Relaxed structures: P4/nmm BiOBr(001) on C2/c ZrMo2O8(001)

6 cells of BiOBr(001) on 2 of ZrMo2O8(001), with [100] along [010]; the film is strained by +0.0% and −2.5% in the plane and +2.2% along its normal. The learned potential PET-MAD placed the film on the substrate, for up to three pairs of terminations. DFT then relaxed up to 6 Å on each side of the interface, with the rest of the substrate held and the rest of the film rigid, and the same atoms of each slab alone.

The interface (36 Bi, 36 Br, 24 Mo, 132 O and 12 Zr atoms), relaxed in r2SCAN+rVV10:
240
Lattice="-4.4336 6.481 0 -9.4739 -6.481 0 0 0 56" pbc="T T F"
O -9.433 0.001 6.61
O -2.479 0.001 6.61
O -9.348 -5.004 6.778
O -6.828 1.477 6.778
O -7.903 -2.4 7.396
O -5.383 4.081 7.396
O -10.571 -2.638 7.562
O -12.391 -0.728 7.581
O -5.437 -0.728 7.581
O -8.051 3.843 7.562
Zr -7.484 -0.339 7.846
Zr -0.531 -0.339 7.846
Mo -9.189 -3.576 7.877
Mo -10.7 -0.066 7.856
Mo -3.746 -0.066 7.856
Mo -6.668 2.905 7.877
O -11.105 1.538 8.235
O -4.151 1.538 8.235
O -9.337 -0.54 9.049
O -2.384 -0.54 9.049
O -9.823 -5.156 9.096
O -7.303 1.325 9.096
O -9.028 -3.113 9.829
O -6.508 3.368 9.829
O -7.055 -1.191 9.868
O -4.535 5.29 9.868
O -5.496 -3.438 10.465
O -2.976 3.043 10.465
O -11.223 -1.02 10.656
O -4.269 -1.019 10.656
Mo -9.787 -4.66 10.986
Mo -5.784 -1.879 11.023
Zr -9.119 -1.351 11.018
Zr -2.165 -1.351 11.018
Mo -7.267 1.822 10.986
Mo -3.264 4.602 11.023
O -8.637 0.741 11.284
O -1.683 0.741 11.284
O -8.481 -5.537 11.584
O -5.961 0.944 11.584
O -9.962 -3.148 12.073
O -7.441 3.333 12.073
O -7.47 -1.929 12.186
O -4.949 4.552 12.186
O -12.239 -2.04 12.961
O -5.286 -2.04 12.961
O -9.747 -0.821 13.074
O -2.794 -0.821 13.074
O -11.22 1.522 13.624
O -4.266 1.522 13.624
O -8.529 1.754 13.895
O -1.575 1.754 13.895
Mo -6.989 -2.117 14.102
Mo -4.469 4.364 14.102
Zr -10.587 -2.677 14.151
Mo -9.892 0.654 14.2
Mo -2.939 0.654 14.2
Zr -8.066 3.804 14.151
O -8.508 -2.989 14.406
O -5.988 3.492 14.406
O -7.318 -0.565 14.678
O -4.797 5.916 14.678
O -5.667 -2.787 15.227
O -3.147 3.694 15.227
O -10.582 -0.906 15.34
O -3.628 -0.906 15.34
O -9.893 1.17 16.115
O -2.94 1.17 16.115
O -10.375 -3.43 16.228
O -7.855 3.051 16.228
O -8.724 -5.652 16.778
O -6.204 0.829 16.778
O -7.533 -3.228 17.049
O -5.013 3.253 17.049
Zr -5.455 -3.54 17.305
Mo -10.583 -0.39 17.256
Mo -3.629 -0.39 17.256
Zr -2.935 2.941 17.305
Mo -9.052 -4.1 17.354
Mo -6.532 2.381 17.354
O -11.946 -1.49 17.561
O -4.992 -1.49 17.561
O -9.256 -1.258 17.832
O -2.302 -1.258 17.832
O -10.728 1.085 18.381
O -3.774 1.085 18.381
O -10.756 -4.177 18.494
O -8.236 2.304 18.494
O -8.572 -4.288 19.27
O -6.052 2.193 19.27
O -6.08 -3.069 19.383
O -3.56 3.412 19.383
O -7.569 -0.631 19.837
O -5.084 5.74 19.927
O -4.895 -0.477 20.147
O -11.879 -0.458 20.155
Mo -10.261 -4.316 20.431
Mo -6.282 -1.54 20.438
Zr -11.358 1.596 20.432
Zr -4.383 1.587 20.43
Mo -7.719 2.157 20.431
Mo -3.739 4.903 20.49
O -2.299 1.292 20.759
O -9.251 1.326 20.863
O -10.581 -2.755 20.981
O -7.974 3.73 20.96
O -9.038 -5.025 21.603
O -7.098 -3.075 21.569
O -6.431 1.479 21.572
O -4.416 3.341 21.652
O -6.229 -1.044 22.319
O -13.178 -1.059 22.384
O -4.126 0.741 22.402
O -11.195 0.798 22.391
O -9.293 -1.22 23.137
O -2.487 -1.373 23.321
Mo -6.902 -2.637 23.499
Mo -9.73 0.385 23.502
Zr -8.59 -5.859 23.636
Zr -6.047 0.62 23.6
Mo -4.263 3.829 23.593
Mo -2.869 0.237 23.66
O -5.504 -3.567 23.784
O -8.051 1.059 23.784
O -1.178 0.908 23.859
O -2.89 2.898 23.942
O -8.182 -3.81 24.01
O -5.577 2.672 24.031
O -6.743 -1.236 24.618
O -4.103 5.258 24.712
O -10.867 0.314 24.837
O -4.21 0.231 24.855
Br -8.448 -5.07 26.996
Br -10.587 -1.869 27.049
Br -2.049 -0.741 27.05
Br -5.204 -2.899 27.058
Br -7.435 0.424 27.064
Br -4.275 2.54 27.112
Bi -7.916 -2.339 28.633
Bi -4.743 -0.189 28.637
Bi -10.131 0.898 28.626
Bi -1.597 1.99 28.64
Bi -6.978 3.055 28.645
Bi -3.816 5.207 28.629
O -6.812 -3.97 29.861
O -9.481 -3.422 29.909
O -3.65 -1.803 29.889
O -6.337 -1.265 29.908
O -9.016 -0.724 29.864
O -11.702 -0.181 29.91
O -0.484 0.356 29.884
O -3.181 0.89 29.921
O -5.867 1.433 29.888
O -8.564 1.969 29.913
O -2.7 3.596 29.893
O -5.387 4.143 29.923
Bi -8.383 -5.05 31.154
Bi -5.232 -2.885 31.153
Bi -10.602 -1.799 31.154
Bi -2.062 -0.72 31.161
Bi -7.441 0.354 31.157
Bi -4.287 2.514 31.16
Br -7.913 -2.345 32.736
Br -4.755 -0.185 32.736
Br -10.13 0.895 32.736
Br -1.597 1.975 32.736
Br -6.972 3.056 32.736
Br -3.814 5.216 32.736
Br -8.384 -5.043 35.366
Br -5.226 -2.883 35.366
Br -10.6 -1.803 35.366
Br -2.068 -0.723 35.366
Br -7.442 0.357 35.366
Br -4.284 2.518 35.366
Bi -7.915 -2.343 36.945
Bi -4.757 -0.183 36.945
Bi -10.132 0.898 36.945
Bi -1.599 1.978 36.945
Bi -6.974 3.058 36.945
Bi -3.816 5.218 36.945
O -6.806 -3.964 38.2
O -9.494 -3.424 38.228
O -3.648 -1.804 38.2
O -6.336 -1.264 38.228
O -9.023 -0.724 38.2
O -11.711 -0.183 38.228
O -0.49 0.357 38.2
O -3.178 0.897 38.228
O -5.865 1.437 38.2
O -8.553 1.977 38.228
O -2.707 3.597 38.2
O -5.395 4.137 38.228
Bi -8.381 -5.043 39.482
Bi -5.223 -2.882 39.482
Bi -10.598 -1.802 39.482
Bi -2.065 -0.722 39.482
Bi -7.44 0.358 39.482
Bi -4.282 2.519 39.482
Br -7.913 -2.345 41.062
Br -4.755 -0.185 41.062
Br -10.13 0.895 41.062
Br -1.597 1.975 41.062
Br -6.972 3.056 41.062
Br -3.814 5.216 41.062
Br -8.384 -5.043 43.692
Br -5.226 -2.883 43.692
Br -10.6 -1.803 43.692
Br -2.068 -0.723 43.692
Br -7.442 0.357 43.692
Br -4.284 2.518 43.692
Bi -7.916 -2.34 45.258
Bi -4.758 -0.18 45.258
Bi -10.133 0.9 45.258
Bi -1.6 1.98 45.258
Bi -6.975 3.06 45.258
Bi -3.817 5.221 45.258
O -6.807 -3.963 46.508
O -9.495 -3.423 46.539
O -3.649 -1.802 46.508
O -6.337 -1.262 46.539
O -9.024 -0.722 46.508
O -11.712 -0.182 46.539
O -0.491 0.358 46.508
O -3.179 0.898 46.539
O -5.866 1.438 46.508
O -8.554 1.978 46.539
O -2.708 3.598 46.508
O -5.396 4.138 46.539
Bi -8.385 -5.043 47.783
Bi -5.227 -2.882 47.783
Bi -10.602 -1.802 47.783
Bi -2.069 -0.722 47.783
Bi -7.444 0.358 47.783
Bi -4.286 2.518 47.783
Br -7.914 -2.344 49.396
Br -4.757 -0.184 49.396
Br -10.131 0.897 49.396
Br -1.599 1.977 49.396
Br -6.973 3.057 49.396
Br -3.815 5.217 49.396

The strained slab of P4/nmm BiOBr(001) alone (36 Bi, 36 Br and 36 O atoms), relaxed in r2SCAN+rVV10:
108
Lattice="-4.4336 6.481 0 -9.4739 -6.481 0 0 0 35.84" pbc="T T F"
Br -8.385 -5.041 6.74
Br -5.227 -2.88 6.74
Br -10.601 -1.8 6.74
Br -2.069 -0.72 6.74
Br -7.443 0.36 6.74
Br -4.285 2.52 6.74
Bi -7.913 -2.34 8.344
Bi -4.756 -0.18 8.344
Bi -10.13 0.9 8.344
Bi -1.598 1.98 8.344
Bi -6.972 3.061 8.344
Bi -3.814 5.221 8.344
O -6.805 -3.961 9.586
O -9.492 -3.421 9.621
O -3.647 -1.8 9.586
O -6.334 -1.26 9.621
O -9.022 -0.72 9.586
O -11.709 -0.18 9.621
O -0.489 0.36 9.586
O -3.176 0.9 9.621
O -5.864 1.44 9.586
O -8.551 1.98 9.621
O -2.706 3.6 9.586
O -5.393 4.14 9.621
Bi -8.384 -5.041 10.863
Bi -5.226 -2.881 10.863
Bi -10.601 -1.8 10.863
Bi -2.068 -0.72 10.863
Bi -7.443 0.36 10.863
Bi -4.285 2.52 10.863
Br -7.914 -2.341 12.44
Br -4.756 -0.181 12.44
Br -10.13 0.9 12.44
Br -1.598 1.98 12.44
Br -6.972 3.06 12.44
Br -3.814 5.22 12.44
Br -8.384 -5.039 15.07
Br -5.226 -2.879 15.07
Br -10.601 -1.799 15.07
Br -2.068 -0.718 15.07
Br -7.443 0.362 15.07
Br -4.285 2.522 15.07
Bi -7.915 -2.339 16.649
Bi -4.757 -0.178 16.649
Bi -10.132 0.902 16.649
Bi -1.599 1.982 16.649
Bi -6.974 3.062 16.649
Bi -3.816 5.223 16.649
O -6.806 -3.96 17.904
O -9.495 -3.42 17.932
O -3.648 -1.799 17.904
O -6.337 -1.259 17.932
O -9.023 -0.719 17.904
O -11.711 -0.179 17.932
O -0.49 0.361 17.904
O -3.179 0.901 17.932
O -5.865 1.441 17.904
O -8.553 1.981 17.932
O -2.707 3.601 17.904
O -5.396 4.142 17.932
Bi -8.382 -5.038 19.186
Bi -5.224 -2.878 19.186
Bi -10.598 -1.798 19.186
Bi -2.066 -0.717 19.186
Bi -7.44 0.363 19.186
Bi -4.282 2.523 19.186
Br -7.914 -2.341 20.766
Br -4.756 -0.181 20.766
Br -10.13 0.9 20.766
Br -1.598 1.98 20.766
Br -6.972 3.06 20.766
Br -3.814 5.22 20.766
Br -8.384 -5.039 23.396
Br -5.226 -2.879 23.396
Br -10.601 -1.799 23.396
Br -2.068 -0.718 23.396
Br -7.443 0.362 23.396
Br -4.285 2.522 23.396
Bi -7.917 -2.336 24.962
Bi -4.759 -0.176 24.962
Bi -10.133 0.904 24.962
Bi -1.601 1.984 24.962
Bi -6.975 3.065 24.962
Bi -3.817 5.225 24.962
O -6.808 -3.958 26.212
O -9.495 -3.418 26.243
O -3.65 -1.798 26.212
O -6.337 -1.258 26.243
O -9.024 -0.718 26.212
O -11.712 -0.178 26.243
O -0.491 0.362 26.212
O -3.179 0.902 26.243
O -5.866 1.442 26.212
O -8.554 1.982 26.243
O -2.708 3.603 26.212
O -5.396 4.143 26.243
Bi -8.385 -5.038 27.487
Bi -5.227 -2.878 27.487
Bi -10.602 -1.798 27.487
Bi -2.069 -0.718 27.487
Bi -7.444 0.362 27.487
Bi -4.286 2.523 27.487
Br -7.915 -2.34 29.1
Br -4.757 -0.179 29.1
Br -10.132 0.901 29.1
Br -1.599 1.981 29.1
Br -6.974 3.061 29.1
Br -3.816 5.222 29.1
